Relaxed crystal structures

KMoF4 (P4/mbm), relaxed in r2SCAN:
{"group": "P4/mbm", "cell": {"a": 5.495, "c": 6.656}, "sites": [["Mo", "2a", 0, 0, 0], ["K", "2c", 0, 0.5, 0.5], ["F", "4e", 0, 0, 0.3051], ["F", "4g", 0.3316, 0.8316, 0]]}

KMoF4 (C2/c), relaxed in r2SCAN:
{"group": "C2/c", "cell": {"a": 13.238, "b": 4.776, "c": 6.102, "beta": 100.84}, "sites": [["Mo", "4c", 0.25, 0.25, 0], ["K", "4e", 0, 0.2782, 0.25], ["F", "8f", 0.4034, 0.3174, 0.0827], ["F", "8f", 0.2153, 0.4022, 0.2963]]}

KMoF4 (C2/c), relaxed in HSE06:
{"group": "C2/c", "cell": {"a": 13.43, "b": 5.042, "c": 6.039, "beta": 101.09}, "sites": [["Mo", "4c", 0.25, 0.25, 0], ["K", "4e", 0, 0.2536, 0.25], ["F", "8f", 0.4005, 0.3213, 0.0785], ["F", "8f", 0.2176, 0.4265, 0.2878]]}

KMoF4 (P21), relaxed in r2SCAN:
{"group": "P2_1", "cell": {"a": 5.007, "b": 5.026, "c": 7.645, "beta": 100.34}, "sites": [["Mo", "2a", 0.7722, 0, 0.1025], ["K", "2a", 0.2224, 0.3698, 0.4198], ["F", "2a", 0.0586, 0.2931, 0.0881], ["F", "2a", 0.4914, 0.6978, 0.101], ["F", "2a", 0.6444, 0.198, 0.3018], ["F", "2a", 0.0332, 0.8337, 0.3049]]}

KMoF4 (C2/m), relaxed in r2SCAN:
{"group": "C2/m", "cell": {"a": 7.921, "b": 7.744, "c": 7.148, "beta": 111.36}, "sites": [["Mo", "4e", 0.25, 0.25, 0], ["K", "4i", 0.1881, 0, 0.4315], ["F", "4g", 0, 0.3179, 0], ["F", "4i", 0.1937, 0, 0.0596], ["F", "8j", 0.3539, 0.287, 0.3018]]}

KMoF4 (Fdd2), relaxed in r2SCAN:
{"group": "Fdd2", "cell": {"a": 11.945, "b": 8.034, "c": 7.462}, "sites": [["Mo", "8a", 0, 0, 0], ["K", "8a", 0, 0, 0.4981], ["F", "16b", 0.1482, 0.141, 0.0384], ["F", "16b", 0.9383, 0.1429, 0.1901]]}

KMoF3 (I4/mcm), relaxed in r2SCAN:
{"group": "I4/mcm", "cell": {"a": 6.616, "c": 8.318}, "sites": [["K", "4a", 0, 0, 0.25], ["Mo", "4d", 0, 0.5, 0], ["F", "4b", 0, 0.5, 0.25], ["F", "8h", 0.2213, 0.7213, 0]]}
